Relaxed point defects in Fe13Sb3 (Pm-3m)

Each is one defect in a periodic cell, named by the atoms that it adds and removes. Nearby atoms may have rearranged, and its site needn't be the most stable one. Unless it was free, the lattice is the bulk crystal's, which may come from another functional.

One Fe vacancy (Fe51Sb12, net moment 134.5 μB), relaxed in r2SCAN:
63
Lattice="5.9789 -5.9789 -5.9789 5.9789 5.9789 -5.9789 5.9789 5.9789 5.9789" pbc="T T T"
Fe 10.38 1.547 -7.625
Fe 5.98 -0.043 -5.978
Sb 8.981 -0.029 -6.047
Fe 8.941 2.923 -5.98
Sb 5.994 2.97 -5.964
Sb 11.89 3.002 -6.008
Sb 6.162 -3.116 -5.796
Fe 10.386 1.513 -4.452
Fe 13.484 4.407 -4.466
Fe 7.591 -1.497 -4.366
Fe 7.554 1.491 -4.404
Fe 7.585 4.336 -4.373
Fe 10.312 4.401 -4.432
Fe 4.487 4.487 -4.383
Fe 11.957 2.962 -3.055
Sb 6.162 6.162 -3.116
Sb 5.911 -0.029 -2.977
Fe 9.007 0 -2.951
Fe 5.978 2.923 -3.017
Fe 8.986 2.918 -2.972
Sb 11.929 5.911 -2.977
Fe 14.881 5.978 -3.017
Fe 5.961 -2.948 -2.948
Fe 9.01 5.961 -2.948
Fe 4.479 4.479 -1.715
Fe 7.538 -1.557 -1.557
Fe 4.333 1.547 -1.578
Fe 7.505 1.513 -1.572
Fe 13.505 4.333 -1.578
Fe 7.526 4.401 -1.646
Fe 10.401 7.538 -1.557
Fe 13.471 7.505 -1.572
Fe 1.596 -1.492 -1.492
Fe 4.264 -1.5 -1.5
Fe 10.466 1.596 -1.492
Fe 10.458 4.264 -1.5
Fe 7.591 7.591 -1.497
Sb 5.95 3.002 -0.068
Fe 5.935 0.001 0.001
Sb 8.949 0.015 0.015
Fe 3.031 3.031 -0.018
Fe 8.902 2.962 -0.001
Sb 8.981 5.911 -0.029
Fe 5.98 5.98 -0.043
Fe 9.007 9.007 0
Sb 2.863 0.183 0.183
Fe 10.38 4.333 1.547
Fe 7.492 4.407 1.527
Fe 10.386 7.505 1.513
Fe 7.554 7.554 1.491
Fe 4.482 1.612 1.612
Fe 7.47 1.575 1.575
Fe 10.315 1.606 1.606
Fe 4.422 4.422 1.559
Fe 8.941 5.978 2.923
Fe 8.986 8.986 2.918
Fe 3.006 3.006 3.006
Fe 5.978 3.028 3.028
Fe 8.897 3.007 3.007
Sb 5.994 5.994 2.97
Fe 7.585 7.585 4.336
Fe 4.47 4.47 4.47
Fe 5.959 5.959 5.959

One Sb vacancy (Fe52Sb11, net moment 138.1 μB), relaxed in r2SCAN:
63
Lattice="5.9789 -5.9789 -5.9789 5.9789 5.9789 -5.9789 5.9789 5.9789 5.9789" pbc="T T T"
Fe 8.959 -2.985 -8.957
Fe 10.361 1.496 -7.558
Fe 7.555 -1.548 -7.515
Fe 10.387 -1.538 -7.533
Fe 7.563 1.56 -7.537
Fe 13.497 1.645 -7.524
Sb 11.732 3.191 -6.177
Sb 6.01 -3.001 -5.973
Fe 8.978 -2.969 -5.968
Fe 5.977 -0.006 -5.953
Fe 11.956 0.026 -5.984
Fe 8.949 2.995 -5.982
Sb 8.954 0.007 -5.91
Sb 6.015 2.969 -5.931
Fe 13.442 1.717 -4.498
Fe 13.493 4.336 -4.474
Fe 7.624 4.517 -4.506
Fe 10.424 1.636 -4.429
Fe 4.422 4.414 -4.392
Fe 10.324 4.517 -4.441
Fe 7.518 -1.545 -4.334
Fe 4.446 1.55 -4.342
Fe 7.463 1.481 -4.262
Fe 3.003 -2.951 -2.951
Fe 5.992 -3.033 -3.033
Fe 9.04 -0.012 -2.993
Sb 11.994 0.048 -3.009
Fe 5.966 3.028 -2.963
Fe 8.959 3.001 -2.985
Fe 11.945 3.016 -2.951
Sb 6.01 5.985 -3.001
Fe 8.978 5.99 -2.969
Sb 11.984 5.962 -2.993
Fe 14.929 5.964 -2.999
Sb 5.753 -0.198 -2.788
Fe 7.648 -1.627 -1.627
Fe 7.514 1.505 -1.642
Fe 10.401 1.587 -1.565
Fe 10.449 7.541 -1.566
Fe 1.559 -1.492 -1.492
Fe 1.645 1.473 -1.461
Fe 4.345 1.538 -1.462
Fe 7.555 4.443 -1.548
Fe 10.387 4.425 -1.538
Fe 0.017 0 0
Fe 3.02 -0.04 -0.04
Fe 6.012 0.032 0.032
Sb 8.995 -0.022 -0.022
Sb 6.005 2.985 -0.016
Fe 8.95 2.98 -0.015
Sb 8.954 6.048 0.007
Fe 9.04 8.965 -0.012
Fe 4.394 1.442 1.442
Fe 1.644 1.459 1.459
Fe 7.559 1.546 1.546
Fe 10.361 4.4 1.496
Fe 10.364 1.581 1.581
Fe 4.47 4.413 1.562
Fe 7.563 4.421 1.56
Fe 3.051 2.947 2.947
Fe 6.015 2.965 2.965
Fe 8.949 5.976 2.995
Fe 4.469 4.379 4.379
